Relaxed structures from a DFT study of CH2NH2 adsorbed on Si-terminated NiSi2(111)

They can include metastable forms and reference structures, such as a clean host or a free molecule. Learned potentials proposed many of the starting structures, and made any amorphous part.

A slab (CH4NNi36Si72), relaxed in rev-vdW-DF2 with the first 54 atoms held:
114
Lattice="11.5344 0 0 -5.7672 9.9891 0 0 0 27.5" pbc="T T F"
Si 0 2.22 6
Si 3.845 2.22 6
Si 7.69 2.22 6
Si -1.922 5.55 6
Si 1.922 5.55 6
Si 5.767 5.55 6
Si -3.845 8.879 6
Si 0 8.879 6
Si 3.845 8.879 6
Ni 1.922 1.11 6.785
Ni 5.767 1.11 6.785
Ni 9.612 1.11 6.785
Ni 0 4.44 6.785
Ni 3.845 4.44 6.785
Ni 7.69 4.44 6.785
Ni -1.922 7.769 6.785
Ni 1.922 7.769 6.785
Ni 5.767 7.769 6.785
Si 0 0 7.57
Si 3.845 0 7.57
Si 7.69 0 7.57
Si -1.922 3.33 7.57
Si 1.922 3.33 7.57
Si 5.767 3.33 7.57
Si -3.845 6.659 7.57
Si 0 6.659 7.57
Si 3.845 6.659 7.57
Si 1.922 1.11 9.139
Si 5.767 1.11 9.139
Si 9.612 1.11 9.139
Si 0 4.44 9.139
Si 3.845 4.44 9.139
Si 7.69 4.44 9.139
Si -1.922 7.769 9.139
Si 1.922 7.769 9.139
Si 5.767 7.769 9.139
Ni 0 0 9.924
Ni 3.845 0 9.924
Ni 7.69 0 9.924
Ni -1.922 3.33 9.924
Ni 1.922 3.33 9.924
Ni 5.767 3.33 9.924
Ni -3.845 6.659 9.924
Ni 0 6.659 9.924
Ni 3.845 6.659 9.924
Si 0 2.22 10.709
Si 3.845 2.22 10.709
Si 7.69 2.22 10.709
Si -1.922 5.55 10.709
Si 1.922 5.55 10.709
Si 5.767 5.55 10.709
Si -3.845 8.879 10.709
Si 0 8.879 10.709
Si 3.845 8.879 10.709
Si -1.888 3.309 12.273
Si 1.956 3.311 12.278
Si 5.799 3.309 12.273
Si -3.811 6.639 12.264
Si 0.035 6.641 12.274
Si 3.877 6.64 12.274
Si -5.733 9.971 12.273
Si -1.889 9.971 12.272
Si 1.956 9.97 12.278
Ni 0.037 2.199 13.066
Ni 3.88 2.198 13.066
Ni 7.725 2.203 13.062
Ni -1.891 5.531 13.056
Ni 1.959 5.529 13.068
Ni 5.809 5.532 13.056
Ni -3.809 8.85 13.056
Ni 0.031 8.858 13.061
Ni 3.886 8.858 13.061
Si 1.961 1.081 13.835
Si 0.035 4.419 13.834
Si 3.887 4.418 13.835
Si 1.961 7.752 13.85
Si 5.807 1.087 13.853
Si 9.649 1.087 13.854
Si 7.728 4.419 13.853
Si -1.885 7.746 13.855
Si 5.806 7.746 13.855
Si 7.747 2.194 15.446
Si -1.866 5.519 15.434
Si 5.823 5.519 15.434
Si -3.788 8.844 15.434
Si 0.05 8.846 15.446
Si 3.907 8.847 15.446
Si 0.057 2.187 15.464
Si 3.901 2.186 15.462
Si 1.98 5.522 15.47
Ni 1.98 1.06 16.119
Ni 0.046 4.415 16.118
Ni 3.912 4.413 16.118
Ni 5.829 1.076 16.159
Ni 9.663 1.077 16.161
Ni 7.746 4.412 16.163
Ni -1.868 7.735 16.165
Ni 5.826 7.735 16.165
Ni 1.979 7.75 16.153
Si -1.857 3.306 16.889
Si 1.98 3.29 16.917
Si 5.813 3.305 16.888
Si -3.789 6.629 16.864
Si 0.059 6.613 16.895
Si 3.897 6.612 16.894
Si -5.7 9.963 16.894
Si -1.878 9.963 16.893
Si 1.978 9.958 16.872
C 1.972 3.32 18.866
H 2.851 2.733 19.182
H 1.071 2.766 19.177
H 1.178 5.188 19.241
H 2.838 5.154 19.249
N 1.995 4.622 19.489

A slab (CH4NNi36Si72), relaxed in rev-vdW-DF2 with the first 54 atoms held:
114
Lattice="11.5344 0 0 -5.7672 9.9891 0 0 0 27.5" pbc="T T F"
Si 0 2.22 6
Si 3.845 2.22 6
Si 7.69 2.22 6
Si -1.922 5.55 6
Si 1.922 5.55 6
Si 5.767 5.55 6
Si -3.845 8.879 6
Si 0 8.879 6
Si 3.845 8.879 6
Ni 1.922 1.11 6.785
Ni 5.767 1.11 6.785
Ni 9.612 1.11 6.785
Ni 0 4.44 6.785
Ni 3.845 4.44 6.785
Ni 7.69 4.44 6.785
Ni -1.922 7.769 6.785
Ni 1.922 7.769 6.785
Ni 5.767 7.769 6.785
Si 0 0 7.57
Si 3.845 0 7.57
Si 7.69 0 7.57
Si -1.922 3.33 7.57
Si 1.922 3.33 7.57
Si 5.767 3.33 7.57
Si -3.845 6.659 7.57
Si 0 6.659 7.57
Si 3.845 6.659 7.57
Si 1.922 1.11 9.139
Si 5.767 1.11 9.139
Si 9.612 1.11 9.139
Si 0 4.44 9.139
Si 3.845 4.44 9.139
Si 7.69 4.44 9.139
Si -1.922 7.769 9.139
Si 1.922 7.769 9.139
Si 5.767 7.769 9.139
Ni 0 0 9.924
Ni 3.845 0 9.924
Ni 7.69 0 9.924
Ni -1.922 3.33 9.924
Ni 1.922 3.33 9.924
Ni 5.767 3.33 9.924
Ni -3.845 6.659 9.924
Ni 0 6.659 9.924
Ni 3.845 6.659 9.924
Si 0 2.22 10.709
Si 3.845 2.22 10.709
Si 7.69 2.22 10.709
Si -1.922 5.55 10.709
Si 1.922 5.55 10.709
Si 5.767 5.55 10.709
Si -3.845 8.879 10.709
Si 0 8.879 10.709
Si 3.845 8.879 10.709
Si -1.889 3.308 12.275
Si 1.955 3.31 12.278
Si 5.801 3.308 12.273
Si -3.811 6.641 12.262
Si 0.035 6.64 12.274
Si 3.877 6.64 12.274
Si -5.735 9.972 12.273
Si -1.892 9.968 12.272
Si 1.956 9.97 12.278
Ni 0.036 2.199 13.07
Ni 3.88 2.194 13.061
Ni 7.726 2.203 13.064
Ni -1.892 5.532 13.056
Ni 1.957 5.529 13.069
Ni 5.812 5.533 13.051
Ni -3.814 8.85 13.061
Ni 0.03 8.857 13.061
Ni 3.884 8.857 13.06
Si 1.96 1.082 13.838
Si 0.034 4.42 13.835
Si 3.889 4.418 13.818
Si 5.807 1.086 13.852
Si 9.648 1.084 13.857
Si 7.727 4.42 13.854
Si -1.888 7.747 13.853
Si 5.801 7.744 13.864
Si 1.96 7.751 13.851
Si 7.745 2.193 15.448
Si -1.867 5.52 15.433
Si 5.827 5.52 15.429
Si -3.799 8.846 15.439
Si 0.047 8.843 15.444
Si 3.903 8.842 15.449
Si 0.051 2.186 15.47
Si 3.905 2.179 15.456
Si 1.982 5.519 15.472
Ni 1.975 1.066 16.126
Ni 0.046 4.416 16.12
Ni 3.922 4.407 16.089
Ni 5.829 1.071 16.159
Ni 9.66 1.074 16.163
Ni 7.749 4.412 16.163
Ni -1.877 7.738 16.161
Ni 1.975 7.746 16.155
Ni 5.815 7.731 16.177
Si -1.856 3.305 16.894
Si 1.99 3.297 16.896
Si 5.813 3.305 16.885
Si -3.795 6.627 16.864
Si 0.051 6.62 16.884
Si 3.878 6.588 16.916
Si -5.704 9.963 16.9
Si -1.881 9.964 16.891
Si 1.977 9.954 16.872
C 2.048 3.399 18.817
H 2.986 2.899 19.109
H 1.207 2.794 19.215
H 1.157 5.223 19.199
N 2.08 4.788 19.253
H 2.436 4.893 20.204

A slab (CH4NNi36Si72), relaxed in rev-vdW-DF2 with the first 54 atoms held:
114
Lattice="11.5344 0 0 -5.7672 9.9891 0 0 0 27.5" pbc="T T F"
Si 0 2.22 6
Si 3.845 2.22 6
Si 7.69 2.22 6
Si -1.922 5.55 6
Si 1.922 5.55 6
Si 5.767 5.55 6
Si -3.845 8.879 6
Si 0 8.879 6
Si 3.845 8.879 6
Ni 1.922 1.11 6.785
Ni 5.767 1.11 6.785
Ni 9.612 1.11 6.785
Ni 0 4.44 6.785
Ni 3.845 4.44 6.785
Ni 7.69 4.44 6.785
Ni -1.922 7.769 6.785
Ni 1.922 7.769 6.785
Ni 5.767 7.769 6.785
Si 0 0 7.57
Si 3.845 0 7.57
Si 7.69 0 7.57
Si -1.922 3.33 7.57
Si 1.922 3.33 7.57
Si 5.767 3.33 7.57
Si -3.845 6.659 7.57
Si 0 6.659 7.57
Si 3.845 6.659 7.57
Si 1.922 1.11 9.139
Si 5.767 1.11 9.139
Si 9.612 1.11 9.139
Si 0 4.44 9.139
Si 3.845 4.44 9.139
Si 7.69 4.44 9.139
Si -1.922 7.769 9.139
Si 1.922 7.769 9.139
Si 5.767 7.769 9.139
Ni 0 0 9.924
Ni 3.845 0 9.924
Ni 7.69 0 9.924
Ni -1.922 3.33 9.924
Ni 1.922 3.33 9.924
Ni 5.767 3.33 9.924
Ni -3.845 6.659 9.924
Ni 0 6.659 9.924
Ni 3.845 6.659 9.924
Si 0 2.22 10.709
Si 3.845 2.22 10.709
Si 7.69 2.22 10.709
Si -1.922 5.55 10.709
Si 1.922 5.55 10.709
Si 5.767 5.55 10.709
Si -3.845 8.879 10.709
Si 0 8.879 10.709
Si 3.845 8.879 10.709
Si -1.887 3.309 12.273
Si 1.957 3.313 12.273
Si 5.801 3.311 12.278
Si -3.812 6.638 12.273
Si 0.034 6.639 12.278
Si 3.877 6.639 12.274
Si -5.735 9.972 12.263
Si -1.888 9.971 12.274
Si 1.954 9.969 12.274
Ni 0.041 2.192 13.061
Ni 3.877 2.198 13.061
Ni 7.731 2.197 13.061
Ni -1.886 5.524 13.062
Ni 1.958 5.529 13.069
Ni 5.802 5.533 13.064
Ni -3.818 8.864 13.05
Ni 0.037 8.859 13.069
Ni 3.886 8.863 13.056
Si 0.039 4.413 13.839
Si -1.891 7.749 13.816
Si 1.965 7.75 13.836
Si 1.964 1.085 13.864
Si 5.805 1.092 13.852
Si 9.654 1.089 13.853
Si 3.885 4.414 13.855
Si 7.726 4.415 13.853
Si 5.805 7.75 13.853
Si 0.066 2.189 15.44
Si 3.898 2.183 15.448
Si 7.753 2.185 15.444
Si 5.825 5.524 15.448
Si -3.795 8.852 15.429
Si 3.9 8.85 15.433
Si -1.87 5.51 15.458
Si 1.984 5.516 15.468
Si 0.052 8.849 15.471
Ni 0.06 4.398 16.128
Ni -1.89 7.739 16.086
Ni 1.988 7.745 16.121
Ni 1.986 1.073 16.178
Ni 5.826 1.087 16.156
Ni 9.678 1.08 16.161
Ni 3.909 4.404 16.161
Ni 7.74 4.402 16.161
Ni 5.819 7.742 16.163
Si -1.854 3.307 16.891
Si 1.97 3.305 16.9
Si 5.823 3.295 16.872
Si -3.781 6.636 16.886
Si 0.044 6.629 16.896
Si 3.888 6.635 16.893
Si -1.846 9.919 16.917
Si -5.707 9.958 16.864
Si 1.981 9.95 16.883
C -0.04 6.748 18.815
H -0.984 6.253 19.1
H 0.793 6.145 19.23
N -0.075 8.142 19.238
H 0.85 8.574 19.192
H -0.443 8.255 20.184

A slab (CH4NNi36Si72), relaxed in rev-vdW-DF2 with the first 54 atoms held:
114
Lattice="11.5344 0 0 -5.7672 9.9891 0 0 0 27.5" pbc="T T F"
Si 0 2.22 6
Si 3.845 2.22 6
Si 7.69 2.22 6
Si -1.922 5.55 6
Si 1.922 5.55 6
Si 5.767 5.55 6
Si -3.845 8.879 6
Si 0 8.879 6
Si 3.845 8.879 6
Ni 1.922 1.11 6.785
Ni 5.767 1.11 6.785
Ni 9.612 1.11 6.785
Ni 0 4.44 6.785
Ni 3.845 4.44 6.785
Ni 7.69 4.44 6.785
Ni -1.922 7.769 6.785
Ni 1.922 7.769 6.785
Ni 5.767 7.769 6.785
Si 0 0 7.57
Si 3.845 0 7.57
Si 7.69 0 7.57
Si -1.922 3.33 7.57
Si 1.922 3.33 7.57
Si 5.767 3.33 7.57
Si -3.845 6.659 7.57
Si 0 6.659 7.57
Si 3.845 6.659 7.57
Si 1.922 1.11 9.139
Si 5.767 1.11 9.139
Si 9.612 1.11 9.139
Si 0 4.44 9.139
Si 3.845 4.44 9.139
Si 7.69 4.44 9.139
Si -1.922 7.769 9.139
Si 1.922 7.769 9.139
Si 5.767 7.769 9.139
Ni 0 0 9.924
Ni 3.845 0 9.924
Ni 7.69 0 9.924
Ni -1.922 3.33 9.924
Ni 1.922 3.33 9.924
Ni 5.767 3.33 9.924
Ni -3.845 6.659 9.924
Ni 0 6.659 9.924
Ni 3.845 6.659 9.924
Si 0 2.22 10.709
Si 3.845 2.22 10.709
Si 7.69 2.22 10.709
Si -1.922 5.55 10.709
Si 1.922 5.55 10.709
Si 5.767 5.55 10.709
Si -3.845 8.879 10.709
Si 0 8.879 10.709
Si 3.845 8.879 10.709
Si -1.888 3.308 12.274
Si 1.956 3.31 12.278
Si 5.8 3.31 12.272
Si -3.811 6.64 12.264
Si 0.035 6.64 12.273
Si 3.877 6.639 12.273
Si -5.734 9.971 12.274
Si -1.888 9.971 12.273
Si 1.956 9.97 12.278
Ni 0.036 2.199 13.068
Ni 3.881 2.2 13.065
Ni 7.723 2.204 13.061
Ni -1.891 5.531 13.056
Ni 1.959 5.528 13.066
Ni 5.811 5.533 13.056
Ni -3.809 8.852 13.056
Ni 0.033 8.857 13.062
Ni 3.884 8.854 13.061
Si 1.962 1.084 13.835
Si 9.647 1.086 13.85
Si 0.036 4.42 13.835
Si 3.889 4.421 13.835
Si 5.807 1.087 13.853
Si 7.729 4.419 13.855
Si -1.885 7.746 13.853
Si 1.961 7.749 13.854
Si 5.807 7.747 13.855
Si 7.744 2.193 15.446
Si -1.868 5.516 15.434
Si 5.826 5.518 15.434
Si -3.791 8.847 15.434
Si 0.051 8.843 15.446
Si 3.904 8.842 15.446
Si 0.053 2.184 15.469
Si 3.902 2.188 15.462
Si 1.98 5.517 15.464
Ni 1.979 1.065 16.118
Ni 0.045 4.413 16.118
Ni 3.916 4.415 16.119
Ni 5.827 1.073 16.159
Ni 9.657 1.071 16.153
Ni 7.747 4.41 16.165
Ni -1.87 7.735 16.163
Ni 1.977 7.742 16.161
Ni 5.826 7.736 16.165
Si -1.853 3.302 16.895
Si 1.986 3.3 16.917
Si 5.812 3.305 16.894
Si -3.79 6.626 16.864
Si 0.054 6.615 16.889
Si 3.901 6.614 16.894
Si -5.701 9.968 16.894
Si -1.878 9.962 16.888
Si 1.977 9.957 16.872
C 1.96 3.287 18.866
H 0.778 1.639 19.247
H 2.901 2.805 19.179
H -0.058 3.075 19.249
H 2.007 4.343 19.181
N 0.835 2.633 19.491
